Relaxed structures from a DFT study of these cases:
- W on Ga's site with added H near the interface of amorphous SiO2 on amorphous InGaZnO4
- W on Ga's site near the interface of amorphous SiO2 on amorphous InGaZnO4

They can include metastable forms and reference structures, such as a clean host or a free molecule. Learned potentials proposed many of the starting structures, and made any amorphous part.

A periodic cell (Ga19HIn20O150Si35WZn20, charge +3, net moment 1 μB), relaxed in HSE06:
246
Lattice="11 0 0 0 11 0 0 0 26.3236" pbc="T T T"
Si 9.325 10.065 0.083
O 4.694 10.206 0.242
O 7.635 9.874 0.253
O 6.705 1.819 0.376
Zn 0.538 5.707 0.423
O 9.729 0.519 0.492
Zn 8.815 2.125 0.534
O 1.621 7.421 0.541
O 4.672 3.7 0.567
O 2.151 2.435 0.698
Ga 6.285 0.097 0.757
O 2.047 10.358 0.82
In 5.443 5.691 0.889
O 9.632 5.926 0.863
O 10.117 9.03 1.094
O 6.733 7.324 1.337
In 8.902 7.51 1.797
Ga 0.981 8.804 1.798
Zn 2.993 3.81 1.926
O 9.013 3.183 2.137
O 1.042 4.675 2.134
In 1.852 1.002 2.197
Zn 4.447 9.433 2.523
O 6.052 10.734 2.525
O 4.287 5.395 2.659
Ga 10.643 3.584 2.8
O 2.618 8.457 2.833
O 10.857 7.457 3.092
O 0.708 10.271 3.124
O 5.958 2.734 3.184
O 3.452 10.932 3.335
O 0.426 2.027 3.36
Zn 7.828 2.401 3.383
O 3.117 2.524 3.439
Zn 6.534 7.321 3.471
O 8.173 8.447 3.564
Zn 0.794 5.871 3.713
Zn 3.534 6.97 3.73
Ga 5.443 4.384 3.762
O 6.958 5.473 3.803
Zn 7.44 10.232 3.842
In 5.046 1.092 4.034
O 5.021 8.244 4.131
O 8.542 0.793 4.222
Ga 2.189 9.843 4.176
O 10.259 4.556 4.424
In 10.616 0.553 4.616
In 9.851 8.073 4.797
O 2.268 6.134 4.959
Ga 2.561 2.137 5.154
In 8.287 4.887 5.306
O 6.24 10.824 5.311
O 1.723 0.5 5.414
O 4.703 4.552 5.435
O 7.239 3.123 5.581
O 2.537 8.941 5.7
O 10.452 9.75 5.684
O 4.267 1.821 5.898
O 8.505 6.868 6.033
Zn 5.244 9.196 5.96
Zn 10.873 3.56 6.099
In 7.905 1.22 6.348
O 10.079 1.804 6.268
O 1.842 3.482 6.254
Ga 3.096 4.924 6.28
O 0.008 6.981 6.339
H 7.617 7.253 6.328
Ga 1.827 7.472 6.521
Ga 5.598 3.48 6.722
O 9.541 4.713 7.144
O 6.427 7.95 7.083
In 2.093 10.418 7.269
O 2.864 6.29 7.463
O 4.311 10.082 7.526
O 8.264 10.531 7.543
Ga 4.545 0.905 7.648
O 6.142 1.817 7.633
O 6.606 4.891 7.615
Zn 10.104 9.848 7.568
W 9.982 6.423 7.832
O 3.978 3.86 7.869
Ga 7.519 8.986 8.104
O 2.799 1.216 8.215
O 1.527 8.55 8.169
Zn 10.379 1.638 8.273
O 8.493 2.244 8.443
Zn 5.772 6.625 8.435
O 9.225 8.043 8.366
O 0.383 10.967 8.398
Ga 2.375 2.979 8.453
Ga 7.877 3.988 8.632
O 0.558 3.172 8.83
O 0.331 6.006 8.984
In 2.333 6.974 9.421
Ga 6.815 1.504 9.461
O 4.374 7.67 9.458
O 5.062 0.69 9.7
O 8.992 5.096 9.695
Zn 4.813 4.093 9.79
O 6.895 9.222 9.783
In 4.773 9.617 9.847
O 6.617 3.344 9.935
Zn 0.923 9.701 9.996
O 3.129 3.05 10.236
Ga 10.636 4.108 10.158
O 6.336 6.215 10.386
O 3.572 5.589 10.545
O 2.843 10.145 10.774
O 10.293 10.473 10.759
O 7.716 0.839 10.917
In 3.171 1.154 10.958
O 1.383 8.035 11.04
In 8.378 9.823 11.101
O 9.812 2.7 11.159
Ga 7.961 5.905 11.173
Ga 4.83 6.776 11.328
Zn 2.486 4.334 11.531
O 0.59 4.977 11.456
Ga 10.555 1.061 11.711
O 8.98 7.335 11.668
O 1.288 1.579 11.934
In 7.799 2.735 11.893
O 4.792 8.564 12.022
O 5.725 2.555 12.328
In 0.092 6.993 12.262
O 7.594 4.718 12.518
In 2.714 9.002 12.738
O 3.629 1.112 13.013
O 7.616 9.54 12.978
O 4.587 5.811 13.064
O 9.9 0.166 13.28
Zn 0.449 4.198 13.306
O 2.225 7.036 13.391
Si 5.115 1.59 13.515
O 2.418 4.39 13.464
Zn 8.514 7.9 13.593
O 10.417 8.514 13.581
Ga 5.752 9.249 13.566
O 5.925 0.184 13.668
O 10.323 5.698 13.735
O 1.333 10.299 13.773
In 5.94 4.275 13.883
Si 3.148 5.8 13.913
Zn 7.867 0.265 13.964
In 1.782 1.438 14.016
O 8.244 2.175 13.97
O 10.891 2.61 14.105
Si 10.754 9.999 14.066
O 6.574 7.758 14.382
O 4.05 9.287 14.501
O 5.116 2.588 14.748
Si 9.489 2.622 14.937
Si 9.756 5.587 15.243
O 8.624 6.756 15.396
O 9.151 4.112 15.46
O 6.413 5.306 15.513
O 3.457 5.768 15.491
Si 6.96 6.772 15.621
O 10.264 10.136 15.608
O 2.095 1.967 15.895
Si 4.029 9.703 16.099
O 9.676 1.63 16.19
O 0 5.795 16.21
O 5.361 10.588 16.301
O 7.851 10.854 16.426
O 2.716 10.529 16.512
Si 9.458 0.094 16.638
O 4.366 3.777 17.014
Si 3.581 5.165 17.006
O 6.612 7.434 17.037
Si 2.444 1.024 17.137
O 4.179 8.447 17.076
Si 6.471 0.219 17.269
O 6.267 1.813 17.388
O 2.078 4.982 17.592
Si 0.574 5.553 17.689
Si 4.926 2.579 17.915
Si 5.229 7.519 17.883
O 3.752 1.468 17.986
O 4.445 6.123 17.985
O 9.905 10.808 18.142
O 1.229 0.983 18.19
O 0.572 7.02 18.357
O 10.591 4.56 18.504
O 6.464 10.562 18.747
Si 10.899 0.738 19.042
O 10.049 2.088 19.299
O 5.712 8.108 19.313
O 5.322 3.153 19.378
O 2.602 8.102 19.673
Si 10.328 3.596 19.772
Si 1.153 7.393 19.798
Si 5.85 9.62 19.911
O 4.329 9.984 20.344
O 0.275 0.038 20.434
O 3.105 4.04 20.445
O 0.162 8.414 20.554
O 0.641 3.524 20.695
Si 4.688 3.882 20.651
O 9.098 4.149 20.7
O 1.321 6.041 20.652
O 5.251 5.389 20.872
Si 3.332 8.85 20.912
Si 1.759 4.574 21.121
O 6.688 9.722 21.281
Si 0.611 9.758 21.343
O 2.178 9.62 21.744
O 4.069 7.696 21.806
O 4.959 3.012 21.987
Si 5.005 6.412 22.092
Si 8.812 3.94 22.272
O 7.525 3.02 22.528
O 6.474 6.933 22.493
O 1.917 4.668 22.724
O 10.809 9.862 22.722
O 6.042 0.809 22.831
Si 6.723 10.345 22.791
Si 6.089 2.403 22.95
O 8.902 8.015 22.871
O 10.148 3.35 22.958
O 8.544 5.368 23.1
O 8.304 10.591 23.082
O 4.37 5.536 23.335
Si 7.861 6.861 23.254
Si 9.417 9.479 23.382
Si 2.951 4.97 23.901
O 6.088 9.405 23.933
O 5.754 2.826 24.488
Si 10.604 3.34 24.507
O 0.762 2.243 24.769
O 3.003 3.589 24.772
O 2.434 6.212 24.835
O 7.6 6.903 24.881
O 9.663 9.432 24.974
O 10.953 4.824 25.087
O 2.881 8.998 25.107
O 3.012 0.822 25.158
O 9.174 3.092 25.276
Si 2.257 2.276 25.397
In 8.735 5.165 25.531
Si 2.826 7.492 25.738
In 6.249 8.381 25.665
Si 3.139 10.388 25.927
Si 5.95 3.142 26.046
O 4.401 7.244 26.225
O 6.902 4.469 26.261

A periodic cell (Ga19HIn20O150Si35WZn20, charge +3, net moment 1 μB), relaxed in HSE06:
246
Lattice="11 0 0 0 11 0 0 0 26.3236" pbc="T T T"
Si 9.327 10.073 0.078
O 7.636 9.882 0.247
O 4.69 10.208 0.245
O 6.707 1.824 0.373
Zn 0.537 5.708 0.431
O 9.731 0.526 0.492
Zn 8.815 2.132 0.546
O 1.619 7.423 0.54
O 4.673 3.702 0.568
Ga 6.287 0.102 0.75
O 2.151 2.44 0.7
O 2.045 10.36 0.816
In 5.442 5.695 0.886
O 9.631 5.932 0.866
O 10.12 9.034 1.085
O 6.732 7.33 1.323
In 8.91 7.519 1.804
Ga 0.969 8.803 1.801
Zn 2.989 3.818 1.93
O 9.027 3.185 2.149
O 1.047 4.683 2.145
In 1.847 1.003 2.192
Zn 4.431 9.448 2.495
O 6.043 10.748 2.516
O 4.282 5.399 2.654
Ga 10.653 3.589 2.817
O 2.608 8.462 2.831
O 10.842 7.469 3.101
O 0.709 10.284 3.114
O 5.97 2.754 3.189
O 3.445 10.934 3.331
O 0.442 2.033 3.381
Zn 7.839 2.441 3.416
O 3.129 2.527 3.441
Zn 6.536 7.341 3.455
O 8.159 8.474 3.546
Zn 0.779 5.888 3.729
Zn 3.528 6.971 3.709
Ga 5.447 4.402 3.76
O 6.954 5.494 3.782
Zn 7.433 10.254 3.834
In 5.035 1.114 4.012
O 5.014 8.251 4.118
O 8.538 0.808 4.236
Ga 2.18 9.846 4.176
O 10.268 4.56 4.436
In 10.614 0.542 4.611
In 9.796 8.035 4.827
O 2.28 6.137 4.956
Ga 2.556 2.136 5.152
In 8.283 4.965 5.319
O 6.218 10.836 5.292
O 1.728 0.493 5.418
O 4.712 4.56 5.438
O 7.262 3.167 5.591
O 2.599 8.949 5.695
O 10.498 9.722 5.653
O 4.265 1.822 5.896
Zn 5.147 9.256 5.878
Zn 10.861 3.558 6.101
O 8.537 6.875 6.072
In 7.917 1.247 6.348
O 10.092 1.79 6.275
O 1.843 3.481 6.258
Ga 3.097 4.921 6.273
O 0.059 6.978 6.339
Ga 1.867 7.479 6.514
H 7.184 7.414 6.552
Ga 5.605 3.488 6.722
O 6.461 7.909 7.089
O 9.538 4.692 7.183
In 2.106 10.42 7.269
O 2.903 6.293 7.457
Zn 10.127 9.856 7.523
O 4.348 10.072 7.517
O 8.274 10.512 7.486
Ga 4.562 0.902 7.636
O 6.153 1.823 7.624
O 6.591 4.898 7.647
W 9.985 6.434 7.787
O 3.985 3.852 7.872
Ga 7.583 8.983 8.126
O 2.817 1.204 8.22
O 1.562 8.554 8.163
Zn 10.39 1.634 8.28
O 8.497 2.231 8.441
Ga 2.382 2.971 8.444
O 9.257 8.058 8.378
O 0.391 10.96 8.395
Zn 5.739 6.549 8.498
Ga 7.896 3.986 8.628
O 0.569 3.162 8.833
O 0.33 5.997 8.964
In 2.332 6.956 9.413
O 4.387 7.66 9.443
Ga 6.825 1.498 9.461
O 5.077 0.679 9.691
O 8.982 5.085 9.722
Zn 4.819 4.057 9.802
O 6.906 9.211 9.773
In 4.781 9.606 9.848
O 6.63 3.335 9.935
Zn 0.924 9.688 9.985
Ga 10.643 4.127 10.139
O 3.133 3.041 10.235
O 6.339 6.211 10.426
O 3.582 5.583 10.545
O 2.853 10.134 10.768
O 10.301 10.466 10.754
O 7.727 0.826 10.915
In 3.171 1.143 10.95
O 1.39 8.027 11.033
In 8.391 9.809 11.112
O 9.822 2.702 11.152
Ga 7.971 5.892 11.193
O 0.597 4.979 11.45
Ga 4.829 6.76 11.357
Zn 2.488 4.327 11.528
Ga 10.559 1.059 11.701
O 8.983 7.335 11.675
O 1.293 1.572 11.929
In 7.811 2.727 11.89
O 4.795 8.555 12.021
O 5.734 2.545 12.323
In 0.098 6.99 12.258
O 7.604 4.705 12.536
In 2.716 8.998 12.735
O 3.634 1.104 13.004
O 7.62 9.53 12.984
O 4.587 5.796 13.074
O 9.903 0.16 13.271
Zn 0.44 4.188 13.289
O 2.229 7.028 13.385
Si 5.119 1.58 13.506
O 2.413 4.38 13.463
Zn 8.522 7.893 13.601
O 10.425 8.511 13.579
Ga 5.754 9.24 13.568
O 5.928 0.174 13.662
O 10.326 5.694 13.732
O 1.337 10.297 13.769
In 5.951 4.261 13.89
Si 3.143 5.788 13.916
Zn 7.868 0.257 13.967
In 1.788 1.437 14.009
O 8.245 2.166 13.97
O 10.893 2.603 14.101
Si 10.759 9.998 14.06
O 6.573 7.747 14.381
O 4.051 9.279 14.499
O 5.117 2.575 14.743
Si 9.492 2.615 14.935
Si 9.759 5.58 15.24
O 8.625 6.748 15.395
O 9.152 4.106 15.455
O 6.412 5.298 15.52
O 3.448 5.76 15.494
Si 6.96 6.764 15.622
O 10.265 10.135 15.602
O 2.101 1.962 15.888
Si 4.03 9.697 16.096
O 9.68 1.627 16.19
O 0.004 5.786 16.208
O 5.363 10.582 16.296
O 7.853 10.852 16.42
O 2.718 10.523 16.508
Si 9.46 0.09 16.634
O 4.365 3.77 17.011
Si 3.579 5.158 17.008
O 6.614 7.429 17.036
Si 2.446 1.019 17.131
O 4.181 8.442 17.075
Si 6.471 0.214 17.266
O 6.267 1.808 17.386
O 2.078 4.976 17.598
Si 0.573 5.546 17.689
Si 4.925 2.573 17.914
Si 5.231 7.513 17.882
O 3.752 1.461 17.984
O 4.446 6.118 17.983
O 9.905 10.802 18.138
O 1.227 0.98 18.18
O 0.569 7.015 18.354
O 10.589 4.554 18.504
O 6.465 10.556 18.742
Si 10.901 0.733 19.037
O 10.05 2.082 19.297
O 5.714 8.103 19.312
O 5.321 3.148 19.377
O 2.601 8.094 19.669
Si 10.328 3.589 19.772
Si 1.15 7.387 19.796
Si 5.849 9.616 19.908
O 4.326 9.979 20.336
O 0.281 0.033 20.427
O 3.106 4.04 20.442
Si 4.688 3.879 20.649
O 1.315 6.035 20.649
O 0.161 8.411 20.551
O 0.643 3.517 20.694
O 9.099 4.141 20.701
O 5.255 5.385 20.871
Si 3.332 8.845 20.907
Si 1.759 4.57 21.12
O 6.683 9.721 21.28
Si 0.613 9.755 21.338
O 2.178 9.613 21.741
O 4.071 7.692 21.801
O 4.958 3.009 21.985
Si 5.008 6.409 22.091
Si 8.812 3.938 22.273
O 7.524 3.02 22.53
O 6.475 6.932 22.491
O 1.919 4.665 22.722
O 10.809 9.863 22.716
O 6.041 0.808 22.832
Si 6.721 10.344 22.79
O 8.903 8.017 22.867
Si 6.088 2.403 22.95
O 10.147 3.349 22.963
O 8.547 5.369 23.095
O 8.303 10.592 23.074
Si 7.864 6.861 23.25
O 4.371 5.535 23.334
Si 9.417 9.481 23.378
Si 2.95 4.973 23.9
O 6.09 9.404 23.934
O 5.751 2.828 24.487
Si 10.603 3.341 24.513
O 0.762 2.245 24.773
O 3.001 3.594 24.774
O 2.432 6.218 24.827
O 7.604 6.903 24.876
O 9.664 9.441 24.968
O 10.954 4.826 25.091
O 2.879 9.001 25.103
O 3.013 0.827 25.158
O 9.174 3.096 25.283
Si 2.258 2.28 25.399
In 8.736 5.17 25.535
Si 2.822 7.495 25.736
In 6.255 8.379 25.665
Si 3.137 10.391 25.924
Si 5.95 3.146 26.044
O 4.397 7.247 26.225
O 6.902 4.473 26.258

A periodic cell (Ga19HIn20O150Si35WZn20, charge +2), relaxed in HSE06:
246
Lattice="11 0 0 0 11 0 0 0 26.3236" pbc="T T T"
O 6.851 4.566 0.018
O 4.73 10.313 0.011
Si 9.303 10.076 0.09
O 7.611 9.96 0.182
O 9.757 0.539 0.432
O 6.695 1.903 0.419
Zn 8.839 2.135 0.468
Zn 0.407 5.841 0.513
O 1.537 7.506 0.509
O 4.629 3.767 0.577
Ga 6.252 0.151 0.689
O 2.144 2.482 0.704
O 2.116 10.416 0.806
In 5.349 5.813 0.911
O 9.502 6.072 0.976
O 6.562 7.497 1.116
O 9.975 9.046 1.182
In 8.531 7.627 1.79
Zn 3.012 3.848 1.921
Ga 0.934 8.755 1.868
O 9.076 3.235 2.06
O 1.062 4.737 2.119
In 1.91 0.997 2.17
O 6.02 10.79 2.465
O 4.278 5.431 2.695
Zn 4.592 9.381 2.708
Ga 10.698 3.608 2.765
O 2.723 8.466 2.848
O 0.04 7.511 3.109
O 0.744 10.277 3.096
Zn 7.834 2.453 3.235
O 5.987 2.863 3.204
O 0.466 2.038 3.3
O 3.144 2.527 3.421
O 3.496 10.932 3.372
O 8.111 8.524 3.626
Zn 0.882 5.897 3.74
Ga 5.502 4.523 3.807
Zn 3.638 7.004 3.796
Zn 7.417 10.31 3.794
O 6.964 5.636 3.909
In 5.028 1.207 3.989
O 8.53 0.885 4.139
Ga 2.214 9.841 4.154
O 5.108 8.242 4.314
O 10.353 4.549 4.403
In 10.609 0.616 4.552
In 9.903 8.138 4.695
Zn 6.816 7.402 4.856
O 2.334 6.183 5.014
Ga 2.548 2.166 5.137
In 8.406 4.91 5.241
O 6.218 10.939 5.256
O 1.702 0.543 5.398
O 4.712 4.623 5.481
O 7.245 3.229 5.631
O 10.409 9.847 5.608
O 2.515 8.996 5.726
O 8.618 6.899 5.817
O 4.247 1.877 5.897
Zn 5.119 9.364 5.967
Zn 10.885 3.603 6.122
O 10.058 1.857 6.229
O 1.829 3.509 6.219
In 7.865 1.299 6.263
Ga 3.083 4.928 6.323
O 0.042 7.088 6.29
Ga 1.849 7.511 6.547
Ga 5.613 3.534 6.736
O 6.317 8.012 6.954
O 9.557 4.773 7.175
In 2.046 10.492 7.256
Zn 10.031 10.039 7.465
O 4.266 10.163 7.532
O 8.157 10.648 7.488
Ga 4.513 0.986 7.643
O 6.121 1.862 7.626
O 2.667 6.22 7.551
W 9.899 6.568 7.702
O 6.518 4.864 7.771
O 3.93 3.875 7.893
Ga 7.526 8.993 7.893
O 2.773 1.251 8.242
Zn 10.362 1.701 8.228
H 8.243 6.38 8.176
O 9.298 8.304 8.164
O 1.631 8.619 8.226
O 0.344 0.028 8.393
O 8.493 2.267 8.442
Ga 2.369 3.003 8.534
Zn 5.923 6.674 8.457
Ga 7.88 4.002 8.698
O 0.551 3.22 8.86
O 0.082 6.31 8.951
Ga 6.845 1.468 9.408
O 4.449 7.638 9.426
In 2.413 7.018 9.459
O 6.903 9.127 9.616
O 5.073 0.676 9.688
In 4.79 9.604 9.737
Zn 4.853 4.102 9.763
Zn 0.93 9.637 9.934
O 6.611 3.273 9.985
O 8.98 4.796 9.98
O 3.166 3.024 10.289
Ga 10.597 3.898 10.307
O 6.383 6.165 10.459
O 3.603 5.592 10.571
O 2.885 10.091 10.758
O 10.312 10.308 10.788
O 7.713 0.743 10.863
In 3.233 1.103 10.976
In 8.35 9.713 10.966
O 1.411 7.984 11.063
O 9.834 2.492 11.258
Ga 7.984 5.787 11.267
O 0.625 4.904 11.437
Ga 4.885 6.732 11.37
Zn 2.538 4.328 11.553
Ga 10.599 0.875 11.743
O 9.005 7.245 11.684
O 1.324 1.435 11.941
In 7.787 2.651 11.871
O 4.811 8.504 12.038
In 0.098 6.922 12.244
O 5.736 2.464 12.369
O 7.596 4.611 12.615
In 2.743 8.949 12.72
O 7.617 9.461 12.87
O 3.658 1.017 13.049
O 4.628 5.759 13.104
O 9.944 0.051 13.334
Zn 0.519 4.142 13.343
O 2.257 6.986 13.398
O 2.465 4.35 13.489
Si 5.14 1.505 13.555
Zn 8.528 7.864 13.572
O 10.443 8.402 13.631
Ga 5.774 9.192 13.558
O 5.971 0.108 13.692
O 10.345 5.607 13.719
Zn 7.922 0.179 13.849
O 1.359 10.194 13.822
In 5.96 4.192 13.936
Si 3.185 5.767 13.937
In 1.798 1.334 14.027
O 8.282 2.084 13.954
O 10.937 2.541 14.102
Si 10.786 9.881 14.124
O 6.637 7.75 14.422
O 4.077 9.237 14.51
O 5.137 2.502 14.793
Si 9.524 2.538 14.916
Si 9.779 5.505 15.229
O 8.652 6.67 15.4
O 9.181 4.027 15.451
O 6.399 5.283 15.543
O 3.47 5.751 15.52
Si 6.998 6.729 15.644
O 10.275 10.026 15.658
O 2.114 1.902 15.897
Si 4.061 9.671 16.099
O 9.724 1.548 16.17
O 0.035 5.726 16.185
O 5.36 10.604 16.291
O 7.862 10.817 16.444
O 2.736 10.471 16.535
Si 9.467 0.027 16.647
O 4.366 3.757 17.042
Si 3.602 5.157 17.036
Si 2.463 0.972 17.148
O 6.676 7.388 17.071
O 4.253 8.427 17.083
Si 6.481 0.215 17.257
O 6.282 1.809 17.401
O 2.099 4.994 17.628
Si 0.583 5.542 17.681
Si 4.932 2.555 17.936
Si 5.287 7.496 17.905
O 3.765 1.436 17.996
O 4.483 6.11 18.007
O 1.246 0.93 18.2
O 9.91 10.77 18.158
O 0.548 7.022 18.326
O 10.595 4.552 18.492
O 6.46 10.553 18.727
Si 10.902 0.714 19.04
O 10.063 2.076 19.262
O 5.752 8.102 19.334
O 5.316 3.122 19.407
O 2.581 8.127 19.63
Si 10.322 3.581 19.754
Si 1.142 7.398 19.766
Si 5.864 9.629 19.907
O 4.336 9.977 20.328
O 0.251 0.035 20.448
O 3.093 4.002 20.451
O 0.155 8.405 20.547
O 1.335 6.032 20.591
O 0.627 3.519 20.687
Si 4.675 3.865 20.671
O 9.081 4.119 20.665
O 5.221 5.379 20.872
Si 3.317 8.857 20.88
Si 1.748 4.571 21.104
Si 0.597 9.749 21.346
O 6.724 9.811 21.251
O 2.17 9.628 21.718
O 4.031 7.691 21.765
O 4.952 3.024 22.022
Si 4.981 6.424 22.077
Si 8.797 3.985 22.249
O 6.447 6.969 22.438
O 7.524 3.049 22.529
O 1.889 4.699 22.702
O 10.809 9.852 22.73
O 8.875 8.056 22.842
Si 6.74 10.389 22.778
O 6.062 0.851 22.885
Si 6.096 2.447 22.992
O 10.143 3.449 22.962
O 8.518 5.425 22.997
O 8.313 10.617 23.125
Si 7.835 6.892 23.208
O 4.333 5.583 23.334
Si 9.417 9.485 23.409
O 6.06 9.389 23.826
Si 2.895 5.055 23.892
O 5.771 2.904 24.523
Si 10.539 3.471 24.528
O 2.318 6.328 24.737
O 0.697 2.385 24.817
O 2.95 3.694 24.792
O 7.561 6.928 24.822
O 2.805 9.082 25.049
O 9.683 9.407 24.996
O 2.933 0.912 25.096
O 10.844 4.956 25.147
O 9.092 3.201 25.256
Si 2.211 2.365 25.403
In 8.666 5.275 25.618
In 6.139 8.447 25.585
Si 2.724 7.577 25.682
Si 3.13 10.472 25.858
Si 5.932 3.226 26.091
O 4.274 7.278 26.159

A periodic cell (Ga19HIn20O150Si35WZn20, charge +1, net moment 1 μB), relaxed in HSE06:
246
Lattice="11 0 0 0 11 0 0 0 26.3236" pbc="T T T"
O 6.851 4.571 0.024
Si 9.296 10.069 0.094
O 7.606 9.974 0.174
O 9.756 0.536 0.411
O 6.691 1.91 0.417
Zn 8.836 2.132 0.496
Zn 0.421 5.833 0.53
O 1.525 7.522 0.527
O 4.623 3.783 0.568
Ga 6.25 0.161 0.7
O 2.15 2.502 0.7
O 2.163 10.461 0.806
In 5.361 5.822 0.934
O 9.52 6.062 1
O 6.624 7.472 1.12
O 9.958 9.041 1.191
Zn 2.997 3.866 1.94
In 8.581 7.595 1.891
Ga 0.886 8.724 1.927
O 9.048 3.238 2.075
O 1.047 4.747 2.136
In 1.91 1.008 2.172
O 6.006 10.773 2.463
O 4.272 5.434 2.694
Zn 4.564 9.381 2.738
Ga 10.673 3.619 2.776
O 2.67 8.464 2.869
O 10.942 7.505 3.141
O 0.732 10.287 3.081
O 5.949 2.867 3.171
O 0.439 2.038 3.27
Zn 7.807 2.483 3.282
O 3.118 2.523 3.419
O 3.486 10.927 3.39
O 8.107 8.502 3.701
Ga 5.498 4.525 3.81
Zn 0.815 5.899 3.795
Zn 3.604 7 3.804
Zn 7.402 10.29 3.806
O 6.962 5.638 3.927
In 5.015 1.212 3.993
O 8.502 0.879 4.122
Ga 2.183 9.857 4.174
O 5.082 8.229 4.307
O 10.322 4.551 4.408
In 10.584 0.625 4.53
In 9.884 8.092 4.838
Zn 6.788 7.39 4.907
O 2.313 6.169 4.993
Ga 2.526 2.178 5.144
O 6.187 10.93 5.246
In 8.384 4.909 5.298
O 1.688 0.549 5.391
O 4.686 4.613 5.467
O 7.21 3.2 5.57
O 10.391 9.876 5.595
O 2.478 8.992 5.735
O 4.227 1.88 5.897
O 8.553 6.878 5.934
Zn 5.089 9.36 5.96
O 10.048 1.859 6.205
O 1.803 3.521 6.215
Zn 10.847 3.638 6.166
In 7.859 1.296 6.252
Ga 3.06 4.946 6.309
O 0.025 7.031 6.312
Ga 1.772 7.512 6.563
Ga 5.586 3.525 6.722
O 6.282 8.028 6.944
O 9.424 4.66 7.209
In 2.035 10.496 7.254
O 2.715 6.265 7.521
Zn 10.015 10.07 7.457
O 4.248 10.164 7.526
O 8.106 10.672 7.496
Ga 4.517 0.984 7.645
O 6.114 1.871 7.607
O 6.507 4.842 7.737
O 3.92 3.886 7.888
W 9.818 6.538 7.853
Ga 7.54 8.978 7.867
Zn 10.37 1.707 8.202
O 9.307 8.401 8.155
O 2.78 1.25 8.251
O 1.638 8.634 8.255
O 0.346 0.049 8.383
O 8.499 2.231 8.426
H 8.155 6.447 8.43
Zn 5.964 6.667 8.447
Ga 2.386 3.005 8.54
Ga 7.969 4.019 8.578
O 0.57 3.215 8.854
O 0.141 6.257 8.969
Ga 6.885 1.468 9.375
In 2.393 6.988 9.442
O 4.448 7.621 9.444
O 6.881 9.103 9.588
O 5.101 0.67 9.671
Zn 4.902 4.111 9.739
In 4.783 9.598 9.694
O 6.665 3.28 9.943
Zn 0.933 9.618 9.913
O 9.007 4.787 9.964
O 3.203 3.019 10.289
Ga 10.628 3.912 10.292
O 6.364 6.13 10.452
O 3.593 5.582 10.563
O 2.902 10.09 10.754
O 10.328 10.294 10.775
O 7.735 0.737 10.857
In 8.366 9.689 10.877
In 3.263 1.097 10.959
O 1.428 7.981 11.075
O 9.861 2.496 11.237
Ga 7.989 5.786 11.219
Ga 4.87 6.744 11.332
O 0.65 4.893 11.449
Zn 2.567 4.309 11.56
Ga 10.616 0.873 11.704
O 9.017 7.236 11.655
In 7.803 2.691 11.8
O 1.342 1.423 11.926
O 4.809 8.495 12.047
In 0.104 6.912 12.228
O 5.761 2.474 12.351
O 7.621 4.631 12.595
In 2.747 8.937 12.7
O 7.609 9.453 12.784
O 3.679 1.038 13.043
O 4.633 5.762 13.095
O 9.967 0.055 13.306
Zn 0.534 4.137 13.338
O 2.261 6.984 13.411
Si 5.166 1.52 13.542
O 2.48 4.343 13.497
Zn 8.528 7.878 13.526
Ga 5.785 9.202 13.536
Zn 7.942 0.205 13.644
O 10.438 8.401 13.613
O 5.989 0.116 13.681
O 10.36 5.607 13.716
O 1.368 10.184 13.821
O 8.298 2.092 13.898
In 5.986 4.208 13.903
Si 3.196 5.766 13.933
In 1.809 1.326 14.005
O 10.954 2.538 14.105
Si 10.79 9.879 14.106
O 6.682 7.795 14.432
O 4.092 9.25 14.506
O 5.174 2.519 14.779
Si 9.522 2.528 14.885
Si 9.785 5.493 15.218
O 9.175 4.017 15.428
O 8.672 6.665 15.409
O 6.399 5.312 15.514
O 3.477 5.757 15.521
Si 7.022 6.745 15.637
O 10.268 10.025 15.636
O 2.136 1.891 15.878
O 9.698 1.54 16.146
Si 4.077 9.678 16.092
O 0.042 5.689 16.183
O 5.363 10.625 16.298
O 2.747 10.463 16.544
O 7.866 10.787 16.512
Si 9.465 0.019 16.635
O 4.384 3.765 17.039
Si 3.617 5.164 17.031
Si 2.483 0.973 17.136
O 6.696 7.385 17.075
O 4.275 8.43 17.073
Si 6.485 0.221 17.272
O 6.301 1.82 17.407
O 2.116 4.996 17.633
Si 0.593 5.527 17.677
Si 4.947 2.562 17.931
Si 5.303 7.5 17.899
O 3.782 1.441 17.985
O 4.495 6.116 18.007
O 9.957 10.765 18.135
O 1.275 0.954 18.2
O 0.543 7.014 18.313
O 10.616 4.538 18.503
O 6.427 10.58 18.753
Si 10.931 0.71 19.028
O 10.083 2.064 19.267
O 5.756 8.11 19.333
O 5.314 3.124 19.409
O 2.571 8.123 19.624
Si 10.337 3.567 19.763
Si 1.131 7.393 19.753
Si 5.851 9.633 19.918
O 4.321 9.968 20.342
O 0.278 0.024 20.434
O 3.095 4.006 20.471
O 0.143 8.398 20.537
O 1.324 6.027 20.578
O 0.634 3.515 20.71
Si 4.678 3.858 20.679
O 9.085 4.095 20.664
O 5.233 5.369 20.881
Si 3.307 8.84 20.882
Si 1.749 4.579 21.117
Si 0.591 9.738 21.342
O 6.711 9.812 21.262
O 2.159 9.598 21.729
O 4.026 7.672 21.755
O 4.956 3.009 22.023
Si 4.988 6.418 22.081
Si 8.796 3.976 22.249
O 6.449 6.974 22.431
O 7.526 3.036 22.529
O 1.887 4.744 22.711
O 10.798 9.854 22.721
O 8.877 8.053 22.837
Si 6.737 10.379 22.793
O 6.059 0.842 22.909
Si 6.098 2.441 23.003
O 10.138 3.448 22.975
O 8.516 5.426 22.963
O 8.312 10.614 23.127
Si 7.838 6.886 23.203
O 4.342 5.586 23.342
Si 9.414 9.48 23.413
O 6.074 9.363 23.834
Si 2.898 5.077 23.907
O 5.774 2.916 24.524
Si 10.538 3.481 24.542
O 0.701 2.397 24.816
O 2.95 3.706 24.783
O 2.342 6.346 24.765
O 7.569 6.913 24.814
O 9.679 9.395 24.998
O 2.944 0.934 25.075
O 10.846 4.969 25.147
O 2.808 9.096 25.061
O 9.098 3.21 25.28
Si 2.216 2.378 25.404
In 6.172 8.451 25.616
In 8.669 5.284 25.653
Si 2.73 7.601 25.717
Si 3.15 10.498 25.852
Si 5.929 3.235 26.097
O 4.279 7.309 26.206
O 4.755 10.334 26.294
